Relaxed structures from a DFT study of the reaction SiHCl3(g) → SiCl3* + H* (dissociative adsorption) at two bonded surface atoms (bare Ge and bare Ge) on otherwise H-covered Ge(110)

They can include metastable forms and reference structures, such as a clean host or a free molecule. Learned potentials proposed many of the starting structures, and made any amorphous part.

A slab (Cl3Ge60H23Si), relaxed in r2SCAN+rVV10 with the first 24 atoms held:
87
Lattice="12.0007 0 0 0 11.3144 0 0 0 27.5" pbc="T T F"
H 0 0.889 6
H 4 0.889 6
H 8.001 0.889 6
H 2 3.354 6
H 6 3.354 6
H 10.001 3.354 6
H 0 6.546 6
H 4 6.546 6
H 8.001 6.546 6
H 2 9.011 6
H 6 9.011 6
H 10.001 9.011 6
Ge 0 0 7.257
Ge 4 0 7.257
Ge 8.001 0 7.257
Ge 2 4.243 7.257
Ge 6 4.243 7.257
Ge 10.001 4.243 7.257
Ge 0 5.657 7.257
Ge 4 5.657 7.257
Ge 8.001 5.657 7.257
Ge 2 9.9 7.257
Ge 6 9.9 7.257
Ge 10.001 9.9 7.257
Ge 4.006 1.414 9.235
Ge 7.991 1.411 9.242
Ge 11.997 1.414 9.234
Ge 1.999 2.816 9.226
Ge 5.999 2.835 9.239
Ge 9.997 2.826 9.237
Ge 0.002 7.079 9.23
Ge 4.002 7.074 9.243
Ge 8.002 7.075 9.236
Ge 2.004 8.487 9.239
Ge 6.002 8.485 9.238
Ge 10.001 8.49 9.238
Ge 0.012 0.009 11.231
Ge 4.01 0 11.228
Ge 7.989 0 11.243
Ge 5.997 4.248 11.23
Ge 2.008 4.259 11.2
Ge 9.999 4.251 11.221
Ge 0.001 5.668 11.222
Ge 7.997 5.664 11.227
Ge 2.01 9.903 11.231
Ge 5.99 9.873 11.248
Ge 10.001 9.915 11.226
Ge 4.001 5.673 11.253
Ge 0.002 1.436 13.221
Ge 4.04 1.421 13.214
Ge 7.994 1.431 13.229
Ge 2.033 2.824 13.211
Ge 10.004 2.839 13.211
Ge 6.011 2.872 13.243
Ge 7.996 7.06 13.232
Ge 11.992 7.116 13.192
Ge 5.969 8.437 13.246
Ge 2.006 8.504 13.236
Ge 9.973 8.5 13.213
Ge 3.939 6.995 13.324
Ge 2.229 4.62 14.845
Ge 11.987 0.001 15.185
Ge 5.941 4.324 15.203
Ge 10.033 4.265 15.179
Ge 0.046 5.65 15.158
Ge 8.011 5.624 15.197
Ge 1.997 9.945 15.212
Ge 6.004 9.898 15.194
Ge 9.993 9.924 15.185
Ge 4.02 11.302 15.184
Ge 7.993 11.304 15.192
Ge 4.092 5.946 15.671
H 4.077 0.895 16.429
H 11.931 0.913 16.427
H 6.072 3.365 16.409
H 10.065 3.37 16.431
H 8.049 6.546 16.433
H 0.098 6.559 16.401
H 10.011 9.031 16.44
H 7.982 0.869 16.456
H 6.002 9.035 16.469
H 1.994 9.051 16.465
H 2.091 2.544 16.593
Si 2.07 2.575 18.067
Cl 3.771 3.448 18.737
Cl 0.457 3.655 18.658
Cl 1.942 0.686 18.796

A slab (Cl3Ge60H23Si), relaxed in r2SCAN+rVV10 with the first 24 atoms held:
87
Lattice="12.0007 0 0 0 11.3144 0 0 0 27.5" pbc="T T F"
H 0 0.889 6
H 4 0.889 6
H 8.001 0.889 6
H 2 3.354 6
H 6 3.354 6
H 10.001 3.354 6
H 0 6.546 6
H 4 6.546 6
H 8.001 6.546 6
H 2 9.011 6
H 6 9.011 6
H 10.001 9.011 6
Ge 0 0 7.257
Ge 4 0 7.257
Ge 8.001 0 7.257
Ge 2 4.243 7.257
Ge 6 4.243 7.257
Ge 10.001 4.243 7.257
Ge 0 5.657 7.257
Ge 4 5.657 7.257
Ge 8.001 5.657 7.257
Ge 2 9.9 7.257
Ge 6 9.9 7.257
Ge 10.001 9.9 7.257
Ge 4.007 1.414 9.235
Ge 7.991 1.41 9.241
Ge 11.997 1.414 9.236
Ge 1.999 2.815 9.227
Ge 6 2.834 9.238
Ge 9.995 2.825 9.238
Ge 0.001 7.079 9.227
Ge 4.003 7.073 9.243
Ge 8.003 7.074 9.238
Ge 2.004 8.486 9.236
Ge 6.003 8.485 9.239
Ge 10.001 8.491 9.239
Ge 0.012 0.009 11.234
Ge 4.011 0.001 11.226
Ge 7.989 0.002 11.244
Ge 6 4.243 11.232
Ge 9.997 4.247 11.223
Ge 2.007 4.257 11.204
Ge 4.005 5.667 11.249
Ge 7.997 5.663 11.231
Ge 11.999 5.663 11.213
Ge 2.012 9.904 11.225
Ge 5.991 9.873 11.25
Ge 10 9.917 11.226
Ge 0.004 1.431 13.23
Ge 4.038 1.418 13.215
Ge 7.995 1.43 13.232
Ge 2.032 2.824 13.221
Ge 10.008 2.836 13.218
Ge 6.01 2.868 13.247
Ge 7.995 7.059 13.238
Ge 11.987 7.118 13.172
Ge 2.008 8.49 13.216
Ge 9.97 8.503 13.213
Ge 3.945 6.991 13.314
Ge 5.969 8.442 13.253
Ge 2.23 4.629 14.849
Ge 0.047 5.669 15.14
Ge 5.941 4.322 15.206
Ge 10.045 4.27 15.181
Ge 8.014 5.62 15.205
Ge 2 9.918 15.189
Ge 5.995 9.907 15.203
Ge 9.995 9.922 15.189
Ge 0 11.299 15.188
Ge 4.001 11.301 15.185
Ge 7.993 11.302 15.195
Ge 4.099 5.956 15.663
H 3.996 0.9 16.426
H 11.991 0.879 16.442
H 6.051 3.37 16.42
H 10.102 3.384 16.441
H 8.051 6.543 16.44
H 0.088 6.59 16.372
H 1.999 9.026 16.444
H 10.007 9.023 16.44
H 7.988 0.872 16.457
H 5.997 9.04 16.476
H 1.593 2.984 16.92
Si 1.605 3.136 18.389
Cl 1.677 5.107 18.852
Cl 3.238 2.194 19.132
Cl 11.918 2.317 19.158

A slab (Cl3Ge60H23Si), relaxed in r2SCAN+rVV10 with the first 24 atoms held:
87
Lattice="12.0007 0 0 0 11.3144 0 0 0 27.5" pbc="T T F"
H 0 0.889 6
H 4 0.889 6
H 8.001 0.889 6
H 2 3.354 6
H 6 3.354 6
H 10.001 3.354 6
H 0 6.546 6
H 4 6.546 6
H 8.001 6.546 6
H 2 9.011 6
H 6 9.011 6
H 10.001 9.011 6
Ge 0 0 7.257
Ge 4 0 7.257
Ge 8.001 0 7.257
Ge 2 4.243 7.257
Ge 6 4.243 7.257
Ge 10.001 4.243 7.257
Ge 0 5.657 7.257
Ge 4 5.657 7.257
Ge 8.001 5.657 7.257
Ge 2 9.9 7.257
Ge 6 9.9 7.257
Ge 10.001 9.9 7.257
Ge 4.006 1.414 9.236
Ge 7.991 1.411 9.24
Ge 11.997 1.414 9.237
Ge 1.999 2.816 9.23
Ge 5.999 2.833 9.237
Ge 9.995 2.825 9.236
Ge 0.001 7.079 9.227
Ge 4.002 7.072 9.243
Ge 8.002 7.073 9.237
Ge 2.004 8.486 9.236
Ge 6.002 8.484 9.238
Ge 10 8.49 9.238
Ge 0.01 0.008 11.234
Ge 4.01 0 11.227
Ge 7.989 0.002 11.241
Ge 5.998 4.242 11.231
Ge 9.996 4.246 11.221
Ge 2.007 4.255 11.21
Ge 4.004 5.667 11.25
Ge 7.995 5.661 11.23
Ge 11.998 5.661 11.214
Ge 2.01 9.904 11.225
Ge 5.992 9.875 11.245
Ge 9.998 9.916 11.224
Ge 4.037 1.414 13.219
Ge 7.992 1.427 13.231
Ge 11.998 1.425 13.234
Ge 2.027 2.813 13.224
Ge 10.004 2.834 13.214
Ge 6.008 2.866 13.246
Ge 7.993 7.057 13.235
Ge 11.987 7.119 13.17
Ge 5.971 8.445 13.245
Ge 2.01 8.491 13.215
Ge 9.968 8.5 13.209
Ge 3.95 6.998 13.309
Ge 2.223 4.619 14.854
Ge 0.037 5.662 15.13
Ge 5.933 4.325 15.202
Ge 10.035 4.265 15.179
Ge 8.008 5.62 15.203
Ge 1.997 9.918 15.19
Ge 5.996 9.901 15.2
Ge 9.99 9.915 15.188
Ge 4.003 11.295 15.188
Ge 7.991 11.299 15.194
Ge 11.993 11.294 15.193
Ge 4.095 5.962 15.638
H 4.007 0.887 16.434
H 11.978 0.872 16.448
H 6.037 3.375 16.419
H 10.09 3.372 16.433
H 8.046 6.541 16.44
H 0.083 6.584 16.366
H 1.999 9.021 16.443
H 9.997 9.013 16.437
H 7.986 0.869 16.455
H 6.001 9.03 16.47
Cl 1.815 2.981 17.626
H 1.984 5.8 18.183
Si 1.451 4.599 18.832
Cl 11.451 4.767 19.11
Cl 2.369 4.294 20.613
